Relaxed structures: Pm-3m LaAlO3(110) on F-43m CdSe(110)

4 cells of LaAlO3(110) on 3 of CdSe(110), with [001] along [1-1-2]; the film is strained by −0.9% and −0.9% in the plane and +0.5% along its normal. The learned potential PET-MAD placed the film on the substrate, for up to three pairs of terminations. DFT then relaxed up to 6 Å on each side of the interface, with the rest of the substrate held and the rest of the film rigid, and the same atoms of each slab alone.

The interface (28 Al, 33 Cd, 28 La, 84 O and 33 Se atoms), relaxed in r2SCAN+rVV10:
206
Lattice="4.3211 6.1109 0 -8.6421 6.1109 0 0 0 56" pbc="T T F"
Se -2.155 1.693 7.064
Se -6.476 7.804 7.064
Se -2.155 7.804 7.064
Cd 0.005 0.479 7.796
Cd -4.316 6.59 7.796
Cd 0.005 6.59 7.796
Cd -2.156 3.071 9.288
Cd 2.165 3.071 9.288
Cd -2.156 9.182 9.288
Se -4.318 4.598 9.458
Se 0.003 4.598 9.458
Se -4.318 10.708 9.458
Se -2.156 1.574 11.526
Se -6.477 7.685 11.526
Se -2.156 7.685 11.526
Cd 0.005 0.041 11.615
Cd -4.316 6.152 11.615
Cd 0.005 6.152 11.615
Cd -2.16 3.055 13.72
Cd 2.16 3.055 13.72
Se -4.321 4.583 13.72
Se 0 4.583 13.72
Cd -2.16 9.166 13.72
Se -4.321 10.694 13.72
Cd 0 0 15.881
Se -2.161 1.528 15.881
Cd -4.321 6.111 15.881
Cd 0 6.111 15.881
Se -6.482 7.639 15.881
Se -2.161 7.639 15.881
Cd -2.16 3.055 18.041
Cd 2.16 3.055 18.041
Se -4.321 4.583 18.041
Se 0 4.583 18.041
Cd -2.16 9.166 18.041
Se -4.321 10.694 18.041
Cd 0 0 20.202
Se -2.16 1.528 20.202
Cd -4.321 6.111 20.202
Cd 0 6.111 20.202
Se -6.482 7.639 20.202
Se -2.161 7.639 20.202
Cd -2.16 3.055 22.363
Cd 2.16 3.055 22.363
Se -4.321 4.583 22.363
Se 0 4.583 22.363
Cd -2.16 9.166 22.363
Se -4.321 10.694 22.363
Cd -0.067 0.118 24.437
Se -6.453 7.569 24.426
Cd 0.002 6.146 24.492
Se -2.172 7.627 24.491
Se -2.209 1.634 24.644
Cd -4.276 6.009 24.59
Cd 1.939 3.238 26.361
Se -4.365 10.55 26.366
Cd -2.076 9.255 26.553
Se -0.203 4.71 26.715
Se -4.216 4.588 26.855
Cd -2.077 2.848 27.083
Cd -4.569 6.8 28.296
Se -6.868 7.841 28.434
Cd -4.117 11.896 28.522
Cd -0.239 6.391 28.765
Se -2.379 8.047 28.871
Se 2.316 7.2 29.082
O -7.798 5.768 30.67
O -1.154 5.846 30.69
O -3.628 2.964 30.835
O -5.622 9.109 30.877
O -5.298 6.464 31.548
La 1.083 1.941 31.557
O -1.003 3.409 31.69
La -3.213 4.997 31.747
Al -2.312 2.057 31.815
La 3.224 5.036 31.834
La -1.094 8.064 31.816
Al -6.601 5.092 31.879
Al -0.127 5.059 31.94
O 1.103 6.495 31.916
Al -4.465 8.166 31.908
O -3.163 9.537 31.919
O -1.023 1.212 33.01
O 1.096 4.145 32.999
O -5.333 4.287 33.019
O -3.253 7.214 33.01
O -3.143 2.721 33.321
O -1.092 5.678 33.308
O -7.474 5.84 33.252
O -5.372 8.684 33.374
O 3.221 5.019 34.423
O -1.124 8.088 34.44
Al -0.017 0.463 34.48
Al -4.336 3.505 34.504
La -1.087 3.451 34.512
Al 2.123 3.471 34.506
La -5.42 6.535 34.544
Al -2.202 6.538 34.511
La 1.063 6.561 34.536
La -3.267 9.604 34.541
O 1.014 1.993 34.615
O -3.3 5.043 34.576
O -1.167 1.192 35.801
O -5.476 4.254 35.811
O 1.033 4.325 35.791
O -3.3 7.369 35.797
O -3.322 2.74 35.909
O -7.632 5.787 35.883
O -1.145 5.841 35.912
O -5.469 8.901 35.932
Al -2.189 1.966 37.201
La 1.052 1.968 37.202
O -1.109 3.495 37.201
Al -6.51 5.022 37.201
La -3.27 5.023 37.202
Al -0.028 5.022 37.201
La 3.212 5.023 37.202
O -5.431 6.551 37.201
O 1.051 6.551 37.201
Al -4.349 8.077 37.201
La -1.109 8.079 37.202
O -3.27 9.606 37.201
O -1.109 1.204 38.545
O -3.269 2.73 38.543
O -5.43 4.259 38.545
O 1.052 4.259 38.545
O -7.59 5.786 38.543
O -1.108 5.786 38.543
O -3.269 7.315 38.545
O -5.429 8.841 38.543
Al -0.028 0.439 39.886
O 1.051 1.967 39.886
Al -4.349 3.494 39.886
La -1.109 3.495 39.886
Al 2.132 3.494 39.886
O -3.27 5.023 39.886
O 3.212 5.023 39.886
Al -2.189 6.55 39.886
La -5.43 6.551 39.886
La 1.052 6.551 39.886
O -1.109 8.078 39.886
La -3.269 9.606 39.886
O -1.108 1.202 41.227
O -3.269 2.731 41.229
O -5.429 4.258 41.227
O 1.053 4.258 41.227
O -7.59 5.787 41.229
O -1.109 5.787 41.229
O -3.269 7.313 41.227
O -5.43 8.842 41.229
Al -2.189 1.966 42.569
La 1.052 1.968 42.57
O -1.109 3.495 42.57
Al -6.51 5.022 42.569
La -3.27 5.023 42.57
Al -0.028 5.022 42.569
La 3.212 5.023 42.57
O -5.431 6.551 42.57
O 1.051 6.551 42.57
Al -4.349 8.077 42.569
La -1.109 8.079 42.57
O -3.27 9.606 42.57
O -3.312 2.76 43.85
O -7.634 5.816 43.85
O -1.152 5.816 43.85
O -5.473 8.871 43.85
O -1.141 1.227 43.949
O -5.462 4.282 43.949
O 1.02 4.282 43.949
O -3.301 7.338 43.949
La -1.089 3.486 45.23
La -5.41 6.541 45.23
La 1.071 6.541 45.23
La -3.25 9.597 45.23
Al -0.034 0.443 45.256
O 1.034 1.979 45.252
Al -4.355 3.498 45.256
Al 2.127 3.498 45.256
O -3.287 5.034 45.252
O 3.195 5.034 45.252
Al -2.194 6.554 45.256
O -1.126 8.09 45.252
O -3.192 2.677 46.435
O -7.513 5.732 46.435
O -1.032 5.732 46.435
O -5.353 8.788 46.435
O -1.077 1.18 46.717
O -5.398 4.236 46.717
O 1.084 4.236 46.717
O -3.238 7.291 46.717
Al -2.316 2.058 47.885
Al -6.637 5.113 47.885
Al -0.155 5.113 47.885
Al -4.476 8.169 47.885
La 1.096 1.938 47.987
La -3.225 4.994 47.987
La 3.257 4.994 47.987
La -1.064 8.05 47.987
O -0.986 3.409 48.078
O -5.307 6.465 48.078
O 1.175 6.465 48.078
O -3.146 9.52 48.078
O -3.536 2.918 48.965
O -7.857 5.973 48.965
O -1.376 5.973 48.965
O -5.697 9.029 48.965

The strained slab of Pm-3m LaAlO3(110) alone (28 Al, 28 La and 84 O atoms), relaxed in r2SCAN+rVV10:
140
Lattice="4.3211 6.1109 0 -8.6421 6.1109 0 0 0 32" pbc="T T F"
O -3.533 2.925 6.915
O -7.854 5.98 6.915
O -1.372 5.981 6.915
O -5.693 9.036 6.915
O -0.996 3.423 7.81
O -5.316 6.478 7.809
O 1.165 6.478 7.81
O -3.156 9.534 7.811
La 1.078 1.957 7.861
La -3.243 5.012 7.861
La 3.238 5.012 7.862
La -1.083 8.068 7.862
Al -2.326 2.072 7.993
Al -6.647 5.127 7.993
Al -0.165 5.127 7.993
Al -4.486 8.182 7.993
O -1.077 1.19 9.14
O -5.398 4.245 9.14
O 1.083 4.244 9.14
O -3.238 7.3 9.14
O -3.191 2.683 9.447
O -7.511 5.739 9.447
O -1.03 5.739 9.447
O -5.351 8.794 9.447
Al -0.04 0.456 10.617
O 1.025 1.994 10.617
Al -4.361 3.511 10.617
La -1.1 3.497 10.644
Al 2.12 3.511 10.617
O -3.296 5.049 10.617
O 3.186 5.049 10.616
La -5.421 6.552 10.644
Al -2.201 6.566 10.617
La 1.06 6.552 10.645
O -1.136 8.105 10.616
La -3.261 9.608 10.644
O -1.156 1.244 11.919
O -5.477 4.3 11.919
O 1.005 4.3 11.919
O -3.316 7.355 11.919
O -3.326 2.778 12.031
O -7.647 5.834 12.031
O -1.165 5.834 12.031
O -5.486 8.89 12.031
Al -2.198 1.981 13.315
La 1.042 1.982 13.316
O -1.119 3.51 13.315
Al -6.519 5.036 13.315
La -3.279 5.038 13.316
Al -0.038 5.036 13.315
La 3.203 5.038 13.316
O -5.44 6.565 13.315
O 1.042 6.565 13.315
Al -4.359 8.092 13.315
La -1.118 8.093 13.316
O -3.28 9.621 13.315
O -1.118 1.218 14.658
O -3.278 2.745 14.657
O -5.439 4.274 14.658
O 1.042 4.274 14.658
O -7.599 5.8 14.657
O -1.118 5.8 14.657
O -3.279 7.329 14.658
O -5.438 8.855 14.657
Al -0.038 0.453 15.999
O 1.042 1.982 15.999
Al -4.359 3.509 15.999
La -1.118 3.51 15.999
Al 2.123 3.508 15.999
O -3.279 5.037 15.999
O 3.202 5.037 15.999
La -5.439 6.565 15.999
Al -2.198 6.564 15.999
La 1.042 6.565 15.999
O -1.119 8.093 15.999
La -3.279 9.621 15.999
O -1.117 1.217 17.341
O -3.279 2.746 17.342
O -5.439 4.272 17.341
O 1.043 4.272 17.341
O -7.6 5.801 17.342
O -1.118 5.801 17.342
O -3.278 7.328 17.341
O -5.439 8.857 17.342
Al -2.198 1.981 18.683
La 1.042 1.982 18.683
O -1.119 3.51 18.683
Al -6.519 5.036 18.683
La -3.279 5.038 18.683
Al -0.038 5.036 18.683
La 3.203 5.038 18.683
O -5.44 6.565 18.683
O 1.042 6.565 18.683
Al -4.359 8.092 18.683
La -1.118 8.093 18.683
O -3.28 9.621 18.683
O -3.322 2.775 19.963
O -7.643 5.83 19.963
O -1.161 5.83 19.963
O -5.482 8.886 19.963
O -1.15 1.241 20.063
O -5.471 4.296 20.063
O 1.01 4.296 20.063
O -3.311 7.352 20.063
La -1.099 3.5 21.343
La -5.42 6.556 21.343
La 1.062 6.556 21.343
La -3.259 9.611 21.343
Al -0.043 0.457 21.369
O 1.025 1.993 21.366
Al -4.364 3.513 21.369
Al 2.117 3.513 21.369
O -3.296 5.049 21.366
O 3.185 5.049 21.366
Al -2.204 6.568 21.369
O -1.136 8.104 21.366
O -3.202 2.691 22.549
O -7.523 5.747 22.549
O -1.041 5.747 22.549
O -5.362 8.802 22.549
O -1.086 1.195 22.83
O -5.407 4.25 22.83
O 1.074 4.25 22.83
O -3.247 7.306 22.83
Al -2.325 2.072 23.998
Al -6.646 5.128 23.998
Al -0.165 5.128 23.998
Al -4.486 8.183 23.998
La 1.087 1.953 24.101
La -3.234 5.008 24.101
La 3.248 5.008 24.101
La -1.073 8.064 24.101
O -0.995 3.424 24.191
O -5.316 6.479 24.191
O 1.165 6.479 24.191
O -3.156 9.534 24.191
O -3.546 2.932 25.079
O -7.867 5.988 25.079
O -1.385 5.988 25.079
O -5.706 9.043 25.079
